Relaxed structures from a DFT study of Sn on Si's site at the intrinsic stacking fault on (111) in SiC (F-43m)

They can include metastable forms, forms that only their symmetry keeps from distorting, and reference structures, such as a clean host or a free molecule. Many lattices were held, and may come from another functional. Learned potentials proposed many of the starting structures, and made any amorphous part.

A periodic cell with the fault and a point defect at one site (132 C, 131 Si and 1 Sn atoms), relaxed in r2SCAN:
264
Lattice="9.2362 -5.3325 0 0 10.6651 0 0 0 27.6685" pbc="T T T"
C 4.619 -2.667 1.872
C 7.697 -2.666 1.872
C 0.002 0.001 1.869
C 3.079 0 1.871
C 6.156 0.001 1.868
C 1.54 2.666 1.871
C 4.618 2.666 1.871
C 7.698 2.666 1.872
C 0 5.333 1.872
C 3.079 5.33 1.868
C 6.158 5.332 1.872
C 1.54 7.998 1.872
Si 6.158 -3.555 2.5
Si 1.54 -0.889 2.497
Si 4.618 -0.889 2.497
Si 7.694 -0.887 2.495
Si 0.001 1.777 2.497
Si 3.079 1.777 2.498
Si 6.157 1.777 2.497
Si 1.54 4.443 2.496
Si 4.618 4.443 2.496
Si 7.7 4.445 2.495
Si 0 7.11 2.499
Si 3.079 7.106 2.495
C 6.158 -3.555 4.387
C 1.541 -0.889 4.382
C 4.617 -0.889 4.382
C 7.69 -0.884 4.377
C 0 1.779 4.382
C 3.079 1.777 4.384
C 6.157 1.779 4.382
C 1.538 4.443 4.382
C 4.619 4.442 4.382
C 7.704 4.448 4.377
C 0 7.11 4.387
C 3.079 7.102 4.377
Si 7.7 -4.442 5.011
Si 6.154 -1.776 5.011
Si 9.226 -1.772 4.998
Si 1.54 0.889 5.01
Si 4.618 0.889 5.01
Si 7.694 0.891 5.011
Si 3.079 3.555 5.01
Si 6.168 3.561 4.998
Si 1.539 6.218 5.011
Si 4.619 6.218 5.011
Si 0.003 8.889 5.011
Si 3.079 8.876 4.998
C 7.702 -4.439 6.899
C 6.151 -1.775 6.899
C 9.214 -1.765 6.872
C 1.541 0.89 6.9
C 4.616 0.89 6.9
C 7.692 0.894 6.899
C 3.079 3.553 6.9
C 6.179 3.568 6.872
C 1.538 6.215 6.899
C 4.62 6.215 6.899
C 0.007 8.89 6.899
C 3.079 8.863 6.872
Si 7.689 -2.661 7.524
Si 0.003 0.002 7.529
Si 3.079 -0.036 7.495
Si 6.154 0.002 7.529
Si 9.227 0.004 7.524
Si 1.508 2.685 7.495
Si 4.649 2.685 7.495
Si 7.705 2.672 7.524
Si 3.079 5.329 7.529
Si 6.166 5.337 7.524
Si 1.54 7.989 7.524
Si 4.617 7.989 7.524
C 3.079 -0.19 9.348
C 1.375 2.761 9.348
C 4.782 2.761 9.348
C 7.667 -2.656 9.415
C 0.008 0.005 9.418
C 6.15 0.005 9.418
C 9.212 0.02 9.415
C 7.727 2.677 9.415
C 3.079 5.324 9.418
C 6.181 5.353 9.415
C 1.534 7.968 9.415
C 4.624 7.968 9.415
Si 6.157 -3.555 10.044
Si 9.192 -3.544 10.039
Si 4.63 -0.933 10.039
Si 7.688 -0.884 10.046
Sn 3.079 1.777 10.044
Si 6.202 1.789 10.039
Si 7.706 4.449 10.046
Si 1.507 4.477 10.039
Si 4.65 4.477 10.039
Si 0 7.11 10.044
Si 3.079 7.1 10.046
Si 1.527 9.732 10.039
C 6.157 -3.555 11.934
C 1.54 -0.888 11.934
C 4.617 -0.888 11.934
C 7.696 -0.888 11.935
C 0.001 1.778 11.934
C 6.156 1.778 11.934
C 1.539 4.443 11.934
C 4.618 4.442 11.934
C 7.697 4.444 11.935
C 0 7.11 11.934
C 3.079 7.109 11.935
C 3.079 1.777 12.135
Si 7.696 -4.443 12.569
Si 3.079 -1.778 12.57
Si 6.158 -1.779 12.569
Si 1.523 0.879 12.612
Si 4.634 0.879 12.612
Si 7.698 0.889 12.569
Si 0 3.555 12.57
Si 3.079 3.574 12.612
Si 6.158 3.555 12.57
Si 1.538 6.222 12.569
Si 4.619 6.222 12.569
Si 0 8.887 12.569
C 3.079 -1.776 14.463
C 6.158 -1.779 14.461
C 1.525 0.88 14.492
C 4.633 0.88 14.492
C 7.698 0.888 14.461
C 0.002 3.554 14.463
C 3.079 3.571 14.492
C 6.156 3.554 14.463
C 1.539 6.222 14.461
C 4.619 6.222 14.461
C 7.695 6.221 14.461
C -0.001 8.886 14.461
Si 6.157 -3.555 15.092
Si 9.23 -3.555 15.104
Si 4.621 -0.895 15.104
Si 7.697 -0.889 15.093
Si 3.079 1.777 15.099
Si 6.164 1.777 15.104
Si 1.536 4.449 15.104
Si 4.621 4.449 15.104
Si 7.696 4.443 15.092
Si 0 7.11 15.092
Si 3.079 7.111 15.092
Si 1.536 9.771 15.104
C 6.158 -3.555 16.983
C 9.233 -3.553 16.991
C 4.618 -0.893 16.992
C 7.696 -0.889 16.984
C 3.079 1.777 16.989
C 6.161 1.779 16.992
C 1.536 4.445 16.991
C 4.622 4.445 16.992
C 7.698 4.444 16.984
C 0 7.11 16.984
C 3.079 7.108 16.984
C 1.54 9.772 16.992
Si 6.158 -1.779 17.612
Si 9.234 -1.777 17.614
Si 1.539 0.888 17.612
Si 4.619 0.888 17.612
Si 7.698 0.888 17.612
Si 3.079 3.555 17.612
Si 6.16 3.556 17.615
Si 1.539 6.222 17.612
Si 4.619 6.222 17.612
Si 7.696 6.221 17.612
Si 0 8.886 17.612
Si 3.079 8.884 17.614
C 6.158 -1.779 19.496
C 1.539 0.888 19.496
C 4.619 0.888 19.496
C 7.698 0.888 19.496
C -0.001 3.555 19.497
C 3.079 3.555 19.496
C 6.159 3.555 19.498
C 1.539 6.222 19.496
C 4.618 6.222 19.496
C 7.696 6.22 19.496
C -0.001 8.886 19.496
C 3.079 8.886 19.497
Si 4.619 -2.667 20.123
Si 7.697 -2.667 20.123
Si 0 -0.001 20.122
Si 3.079 -0.001 20.122
Si 6.158 -0.001 20.122
Si 1.539 2.666 20.122
Si 4.618 2.666 20.122
Si 7.697 2.665 20.123
Si 0.001 5.332 20.123
Si 3.079 5.333 20.122
Si 6.157 5.332 20.123
Si 1.539 7.998 20.123
C 4.618 -2.667 22.008
C 7.697 -2.667 22.008
C 0 -0.001 22.007
C 3.079 -0.001 22.007
C 6.158 -0.001 22.007
C 1.54 2.666 22.007
C 4.619 2.666 22.007
C 7.697 2.666 22.008
C 0 5.332 22.008
C 3.079 5.332 22.007
C 6.158 5.332 22.008
C 1.539 7.998 22.008
Si 6.158 -3.556 22.634
Si 1.54 -0.889 22.633
Si 4.618 -0.889 22.633
Si 7.697 -0.89 22.633
Si 0 1.777 22.633
Si 3.079 1.777 22.632
Si 6.158 1.777 22.633
Si 1.54 4.443 22.633
Si 4.618 4.443 22.633
Si 7.697 4.443 22.633
Si 0 7.109 22.634
Si 3.079 7.11 22.633
C 6.158 -3.556 24.518
C 1.54 -0.889 24.518
C 4.618 -0.889 24.518
C 7.697 -0.89 24.518
C 0 1.777 24.518
C 3.079 1.777 24.516
C 6.158 1.777 24.518
C 1.54 4.443 24.518
C 4.618 4.443 24.518
C 7.697 4.443 24.518
C 0 7.11 24.518
C 3.079 7.109 24.518
Si 7.697 -4.444 25.144
Si 3.079 -1.778 25.144
Si 6.158 -1.778 25.144
Si 1.54 0.888 25.143
Si 4.618 0.888 25.143
Si 7.697 0.888 25.144
Si 0 3.554 25.144
Si 3.079 3.554 25.143
Si 6.158 3.554 25.144
Si 1.539 6.221 25.144
Si 4.618 6.221 25.144
Si 0 8.887 25.144
C 7.698 -4.444 27.029
C 3.079 -1.778 27.03
C 6.158 -1.778 27.029
C 1.54 0.889 27.028
C 4.618 0.888 27.028
C 7.697 0.888 27.029
C 0 3.555 27.03
C 3.079 3.554 27.028
C 6.158 3.554 27.03
C 1.54 6.221 27.029
C 4.619 6.22 27.029
C 0.001 8.887 27.029
Si 4.619 -2.667 27.655
Si 7.697 -2.667 27.655
Si 0.001 0 27.653
Si 3.079 0 27.654
Si 6.157 0 27.653
Si 1.54 2.666 27.654
Si 4.618 2.666 27.654
Si 7.698 2.666 27.655
Si 0 5.332 27.655
Si 3.079 5.331 27.653
Si 6.158 5.332 27.655
Si 1.54 7.998 27.655

A periodic cell with the fault and a point defect at one site (132 C, 131 Si and 1 Sn atoms), relaxed in r2SCAN:
264
Lattice="9.2362 -5.3325 0 0 10.6651 0 0 0 27.6685" pbc="T T T"
C 3.079 -0.189 1.807
C 1.376 2.761 1.807
C 4.782 2.761 1.807
C 7.667 -2.656 1.873
C 0.008 0.005 1.876
C 6.15 0.005 1.876
C 9.213 0.021 1.873
C 7.727 2.677 1.873
C 3.079 5.324 1.876
C 6.181 5.353 1.873
C 1.533 7.968 1.873
C 4.624 7.968 1.873
Si 6.158 -3.555 2.503
Si 9.192 -3.544 2.498
Si 4.631 -0.932 2.498
Si 7.688 -0.883 2.504
Sn 3.079 1.777 2.507
Si 6.202 1.789 2.498
Si 7.706 4.449 2.504
Si 1.508 4.477 2.498
Si 4.65 4.477 2.498
Si 0 7.11 2.503
Si 3.079 7.101 2.504
Si 1.527 9.733 2.498
C 6.158 -3.555 4.395
C 1.54 -0.887 4.393
C 4.618 -0.887 4.393
C 7.697 -0.888 4.393
C 0.001 1.778 4.393
C 6.157 1.778 4.393
C 1.54 4.443 4.393
C 4.618 4.443 4.393
C 7.697 4.444 4.394
C 0 7.11 4.395
C 3.079 7.11 4.393
C 3.079 1.778 4.599
Si 7.696 -4.444 5.024
Si 3.079 -1.777 5.023
Si 6.159 -1.777 5.024
Si 7.698 0.888 5.024
Si 0 3.556 5.023
Si 6.158 3.555 5.023
Si 1.54 6.223 5.024
Si 4.618 6.223 5.024
Si -0.001 8.888 5.024
Si 1.523 0.88 5.068
Si 4.635 0.88 5.069
Si 3.079 3.575 5.068
C 3.079 -1.776 6.911
C 6.16 -1.778 6.912
C 1.525 0.88 6.944
C 4.633 0.88 6.944
C 7.698 0.887 6.912
C 0.001 3.554 6.911
C 3.079 3.572 6.944
C 6.157 3.555 6.911
C 9.235 3.555 6.912
C 1.54 6.223 6.912
C 4.618 6.223 6.912
C 7.696 6.22 6.912
Si 4.619 -2.665 7.539
Si 7.698 -2.668 7.539
Si 7.696 2.665 7.539
Si 0.002 5.332 7.539
Si 6.156 5.333 7.539
Si 1.539 8 7.539
Si 3.079 -0.002 7.55
Si 6.167 -0.005 7.554
Si 1.537 2.667 7.55
Si 4.621 2.668 7.55
Si 3.079 5.343 7.554
Si 9.228 5.328 7.554
C 4.619 -2.665 9.426
C 7.698 -2.667 9.426
C 3.079 -0.002 9.433
C 6.164 -0.004 9.436
C 1.539 2.667 9.433
C 4.62 2.667 9.433
C 7.697 2.665 9.426
C 0.001 5.332 9.426
C 3.079 5.339 9.436
C 6.157 5.332 9.426
C 9.231 5.329 9.436
C 1.54 8 9.426
Si 6.158 -3.555 10.051
Si 9.235 -3.557 10.056
Si 4.62 -0.89 10.056
Si 7.701 -0.891 10.057
Si 3.079 1.777 10.056
Si 6.159 1.776 10.056
Si 1.54 4.445 10.056
Si 4.618 4.445 10.056
Si 7.694 4.441 10.056
Si 0.001 7.11 10.052
Si 3.079 7.114 10.056
Si 1.538 9.775 10.056
C 6.158 -3.556 11.937
C 4.619 -0.89 11.94
C 7.7 -0.891 11.94
C 0 1.776 11.94
C 3.079 1.777 11.94
C 6.159 1.776 11.94
C 1.54 4.444 11.94
C 4.619 4.444 11.94
C 7.695 4.442 11.94
C 0.001 7.109 11.937
C 3.079 7.112 11.94
C 1.539 9.775 11.94
Si 3.079 -1.777 12.571
Si 6.159 -1.779 12.569
Si 1.539 0.888 12.57
Si 4.619 0.888 12.57
Si 7.698 0.887 12.569
Si 0.001 3.554 12.571
Si 3.079 3.555 12.57
Si 6.157 3.554 12.571
Si 1.54 6.221 12.569
Si 4.619 6.221 12.569
Si 7.697 6.22 12.569
Si 0 8.886 12.569
C 3.079 -1.778 14.459
C 6.158 -1.779 14.458
C 1.54 0.888 14.459
C 4.619 0.888 14.458
C 7.698 0.888 14.458
C 0.001 3.554 14.459
C 3.079 3.554 14.459
C 6.157 3.554 14.459
C 1.54 6.221 14.458
C 4.619 6.221 14.458
C 7.697 6.22 14.458
C 0 8.886 14.458
Si 6.158 -3.556 15.088
Si 1.54 -0.89 15.088
Si 4.619 -0.89 15.088
Si 7.698 -0.89 15.088
Si 0 1.776 15.088
Si 3.079 1.777 15.087
Si 6.158 1.776 15.088
Si 1.54 4.443 15.088
Si 4.618 4.443 15.088
Si 7.697 4.443 15.088
Si 0 7.109 15.088
Si 3.079 7.109 15.088
C 6.158 -3.556 16.977
C 1.539 -0.89 16.977
C 4.618 -0.89 16.977
C 7.697 -0.89 16.977
C 0 1.777 16.977
C 3.079 1.777 16.976
C 6.158 1.776 16.977
C 1.539 4.443 16.977
C 4.618 4.443 16.977
C 7.697 4.443 16.977
C 0 7.109 16.977
C 3.079 7.109 16.977
Si 7.697 -4.445 17.602
Si 3.079 -1.779 17.602
Si 6.158 -1.779 17.602
Si 1.54 0.888 17.602
Si 4.618 0.888 17.602
Si 7.697 0.888 17.602
Si 0 3.554 17.602
Si 3.079 3.554 17.602
Si 6.158 3.554 17.602
Si 1.539 6.221 17.602
Si 4.618 6.221 17.602
Si 0 8.886 17.602
C 7.697 -4.444 19.486
C 6.157 -1.779 19.486
C 1.54 0.888 19.485
C 4.618 0.888 19.485
C 7.697 0.888 19.486
C 0 3.554 19.486
C 3.079 3.554 19.485
C 6.157 3.554 19.486
C 1.539 6.22 19.486
C 4.618 6.22 19.486
C 0 8.887 19.486
C 3.078 8.886 19.486
Si 7.696 -2.667 20.113
Si 0.001 0 20.111
Si 3.079 -0.001 20.112
Si 6.157 -0.001 20.111
Si 1.539 2.665 20.112
Si 4.618 2.665 20.112
Si 7.697 2.665 20.113
Si 0 5.332 20.113
Si 3.079 5.331 20.111
Si 6.158 5.332 20.113
Si 1.539 7.998 20.113
Si 4.618 7.998 20.113
C 7.696 -2.667 21.998
C 0.002 0.001 21.994
C 3.079 0 21.997
C 6.156 0.001 21.994
C 1.54 2.666 21.997
C 4.618 2.666 21.997
C 7.697 2.666 21.998
C -0.001 5.332 21.998
C 3.079 5.33 21.994
C 6.158 5.332 21.998
C 1.539 7.998 21.998
C 4.618 7.998 21.998
Si 6.157 -3.556 22.625
Si 1.54 -0.889 22.623
Si 4.618 -0.889 22.623
Si 7.693 -0.887 22.621
Si 0 1.777 22.623
Si 3.079 1.777 22.624
Si 6.157 1.777 22.623
Si 1.539 4.443 22.623
Si 4.618 4.443 22.623
Si 7.7 4.445 22.621
Si 0 7.11 22.625
Si 3.079 7.106 22.621
C 6.157 -3.555 24.512
C 1.541 -0.889 24.508
C 4.617 -0.889 24.508
C 7.69 -0.885 24.503
C 0 1.779 24.508
C 3.079 1.777 24.51
C 6.157 1.779 24.508
C 1.538 4.443 24.508
C 4.619 4.442 24.508
C 7.704 4.448 24.503
C 0 7.11 24.512
C 3.079 7.102 24.503
Si 7.699 -4.442 25.137
Si 6.155 -1.776 25.137
Si 9.226 -1.772 25.125
Si 1.54 0.889 25.137
Si 4.618 0.889 25.136
Si 7.694 0.891 25.137
Si 3.079 3.555 25.137
Si 6.167 3.561 25.124
Si 1.539 6.218 25.137
Si 4.619 6.218 25.137
Si 0.003 8.889 25.137
Si 3.079 8.876 25.124
C 7.702 -4.439 27.025
C 6.151 -1.775 27.025
C 9.215 -1.765 26.999
C 1.541 0.89 27.027
C 4.616 0.89 27.027
C 7.692 0.894 27.025
C 3.079 3.553 27.027
C 6.179 3.568 26.999
C 1.538 6.215 27.025
C 4.62 6.215 27.025
C 0.007 8.89 27.025
C 3.079 8.863 26.999
Si 3.079 -0.036 27.622
Si 1.508 2.685 27.622
Si 4.649 2.685 27.622
Si 7.689 -2.661 27.651
Si 0.003 0.002 27.655
Si 6.155 0.002 27.655
Si 9.228 0.005 27.65
Si 7.705 2.672 27.651
Si 3.079 5.33 27.655
Si 6.166 5.337 27.651
Si 1.54 7.99 27.651
Si 4.618 7.99 27.651

A periodic cell with the fault and a point defect at one site (132 C, 131 Si and 1 Sn atoms), relaxed in r2SCAN:
264
Lattice="9.2362 -5.3325 0 0 10.6651 0 0 0 27.6685" pbc="T T T"
C 4.618 -2.666 1.88
C 7.699 -2.668 1.88
C 3.078 0 1.88
C 6.158 0 1.881
C 1.539 2.665 1.88
C 4.619 2.666 1.88
C 7.698 2.667 1.88
C 0.001 5.332 1.88
C 3.08 5.332 1.881
C 6.16 5.332 1.88
C 1.54 8 1.88
C 0.001 0 2.084
Si 6.158 -3.555 2.509
Si 4.619 -0.89 2.511
Si 7.698 -0.888 2.511
Si 3.08 1.778 2.509
Si 6.157 1.777 2.511
Si 1.54 4.444 2.511
Si 4.618 4.443 2.51
Si 0.001 7.109 2.51
Si 3.08 7.109 2.511
Si 1.556 -0.898 2.555
Si 0.001 1.796 2.555
Si 7.682 4.435 2.555
C 6.159 -3.556 4.398
C 1.555 -0.897 4.43
C 4.62 -0.891 4.399
C 7.698 -0.887 4.399
C 0.001 1.794 4.43
C 3.078 1.777 4.398
C 6.156 1.777 4.399
C 1.539 4.446 4.399
C 4.617 4.442 4.399
C 7.683 4.435 4.43
C 0.001 7.111 4.398
C 3.082 7.11 4.399
Si 7.695 -4.443 5.037
Si 3.088 -1.783 5.041
Si 6.16 -1.778 5.025
Si 1.542 0.89 5.037
Si 4.618 0.887 5.025
Si 7.697 0.89 5.026
Si 0.001 3.565 5.041
Si 3.078 3.555 5.025
Si 6.15 3.55 5.041
Si 1.541 6.223 5.026
Si 4.62 6.22 5.026
Si 0.001 8.885 5.037
C 7.696 -4.443 6.92
C 3.085 -1.781 6.922
C 6.159 -1.778 6.912
C 1.541 0.889 6.92
C 4.618 0.888 6.912
C 7.697 0.89 6.912
C 0 3.562 6.923
C 3.078 3.555 6.912
C 6.152 3.552 6.922
C 1.54 6.222 6.913
C 4.62 6.22 6.912
C 0.001 8.886 6.92
Si 4.622 -2.668 7.543
Si 7.698 -2.665 7.543
Si 0.001 0 7.543
Si 3.081 -0.001 7.543
Si 6.158 0 7.539
Si 1.539 2.668 7.543
Si 4.615 2.664 7.543
Si 7.696 2.666 7.543
Si 0 5.336 7.543
Si 3.079 5.333 7.539
Si 6.157 5.331 7.543
Si 1.542 7.998 7.543
C 4.621 -2.667 9.427
C 7.697 -2.665 9.427
C 0.001 0 9.428
C 3.08 0 9.427
C 6.158 0 9.424
C 1.54 2.667 9.427
C 4.617 2.666 9.427
C 7.697 2.666 9.427
C 0 5.335 9.428
C 3.079 5.333 9.424
C 6.157 5.333 9.427
C 1.54 7.999 9.428
Si 6.159 -3.555 10.053
Si 1.54 -0.889 10.052
Si 4.619 -0.889 10.051
Si 7.697 -0.888 10.052
Si 0.001 1.778 10.052
Si 3.079 1.777 10.053
Si 6.157 1.777 10.051
Si 1.54 4.445 10.051
Si 4.618 4.444 10.051
Si 7.697 4.444 10.052
Si 0 7.111 10.053
Si 3.08 7.11 10.051
C 6.158 -3.555 11.937
C 1.54 -0.888 11.936
C 4.619 -0.888 11.936
C 7.697 -0.888 11.936
C 0.001 1.778 11.936
C 3.079 1.778 11.937
C 6.158 1.778 11.936
C 1.54 4.445 11.936
C 4.618 4.444 11.936
C 7.697 4.444 11.936
C 0 7.111 11.937
C 3.079 7.11 11.936
Si 7.697 -4.443 12.567
Si 3.08 -1.777 12.566
Si 6.158 -1.777 12.566
Si 1.54 0.889 12.567
Si 4.619 0.889 12.566
Si 7.697 0.889 12.566
Si 0.001 3.556 12.566
Si 3.079 3.556 12.566
Si 6.158 3.556 12.566
Si 1.54 6.222 12.567
Si 4.619 6.222 12.566
Si 0 8.888 12.567
C 7.697 -4.443 14.455
C 3.079 -1.777 14.455
C 6.158 -1.777 14.455
C 1.54 0.889 14.455
C 4.619 0.889 14.455
C 7.697 0.889 14.455
C 0.001 3.556 14.455
C 3.079 3.556 14.455
C 6.158 3.556 14.455
C 1.54 6.222 14.455
C 4.618 6.222 14.455
C 0 8.888 14.455
Si 6.158 -3.554 15.085
Si 1.54 -0.888 15.084
Si 4.619 -0.888 15.084
Si 7.697 -0.888 15.084
Si 0 1.778 15.084
Si 3.079 1.778 15.085
Si 6.158 1.778 15.084
Si 1.54 4.444 15.085
Si 4.619 4.445 15.084
Si 7.698 4.445 15.084
Si 0 7.111 15.085
Si 3.079 7.111 15.085
C 6.158 -3.554 16.974
C 1.539 -0.888 16.973
C 4.619 -0.888 16.974
C 7.697 -0.888 16.974
C 0 1.778 16.973
C 3.079 1.778 16.974
C 6.158 1.778 16.974
C 1.54 4.444 16.974
C 4.619 4.444 16.974
C 7.698 4.444 16.973
C 0 7.11 16.974
C 3.079 7.111 16.974
Si 7.697 -4.443 17.598
Si 3.078 -1.777 17.597
Si 6.158 -1.777 17.599
Si 1.54 0.889 17.598
Si 4.619 0.889 17.599
Si 7.697 0.889 17.599
Si 0 3.555 17.597
Si 3.079 3.556 17.599
Si 6.159 3.556 17.597
Si 1.54 6.222 17.599
Si 4.618 6.222 17.599
Si 0.001 8.888 17.598
C 7.698 -4.444 19.482
C 3.078 -1.776 19.48
C 6.158 -1.777 19.483
C 1.539 0.889 19.482
C 4.619 0.889 19.483
C 7.697 0.888 19.483
C 0 3.553 19.48
C 3.08 3.555 19.483
C 6.16 3.556 19.48
C 1.54 6.221 19.483
C 4.618 6.222 19.483
C 0 8.888 19.482
Si 4.615 -2.664 20.106
Si 7.698 -2.667 20.108
Si 0 0 20.11
Si 3.079 0 20.108
Si 6.158 0 20.111
Si 1.54 2.666 20.109
Si 4.622 2.668 20.106
Si 7.698 2.667 20.108
Si 0.001 5.329 20.106
Si 3.079 5.333 20.111
Si 6.158 5.333 20.108
Si 1.54 7.999 20.108
C 4.611 -2.662 21.988
C 7.696 -2.668 21.993
C 0.001 0 21.995
C 3.079 0.002 21.993
C 6.158 0 21.998
C 1.541 2.665 21.993
C 4.626 2.67 21.988
C 7.699 2.666 21.993
C 0.001 5.324 21.988
C 3.079 5.332 21.998
C 6.159 5.334 21.993
C 1.538 7.998 21.993
Si 6.148 -3.549 22.609
Si 1.54 -0.889 22.622
Si 4.616 -0.887 22.622
Si 7.697 -0.892 22.622
Si 0 1.777 22.622
Si 3.089 1.783 22.609
Si 6.161 1.779 22.622
Si 1.54 4.441 22.622
Si 4.621 4.446 22.622
Si 7.698 4.444 22.622
Si 0.001 7.099 22.61
Si 3.076 7.111 22.622
C 6.136 -3.543 24.484
C 1.538 -0.888 24.511
C 4.614 -0.884 24.509
C 7.695 -0.896 24.509
C 0.001 1.775 24.511
C 3.101 1.79 24.484
C 6.164 1.779 24.51
C 1.542 4.437 24.51
C 4.624 4.448 24.509
C 7.7 4.445 24.511
C 0.001 7.085 24.484
C 3.073 7.112 24.51
Si 7.666 -4.426 25.107
Si 3.076 -1.776 25.14
Si 6.15 -1.774 25.136
Si 1.571 0.907 25.108
Si 4.626 0.894 25.136
Si 7.698 0.879 25.136
Si 0 3.551 25.14
Si 3.088 3.559 25.136
Si 6.161 3.556 25.14
Si 1.539 6.212 25.136
Si 4.611 6.226 25.136
Si 0 8.851 25.108
C 7.533 -4.35 26.961
C 3.072 -1.773 27.03
C 6.134 -1.757 27.027
C 4.648 0.899 27.027
C 7.691 0.858 27.027
C 1.704 0.983 26.961
C 0.001 3.546 27.03
C 3.103 3.575 27.027
C 6.166 3.559 27.03
C 1.546 6.19 27.027
C 4.589 6.231 27.027
C 0.001 8.698 26.961
Si 4.61 -2.662 27.658
Si 7.665 -2.634 27.653
Sn 0 0 27.66
Si 3.123 0.011 27.653
Si 6.158 0 27.658
Si 7.685 2.622 27.653
Si 1.572 2.699 27.653
Si 4.628 2.671 27.658
Si 0.001 5.322 27.658
Si 3.079 5.332 27.658
Si 6.114 5.343 27.653
Si 1.552 7.955 27.653
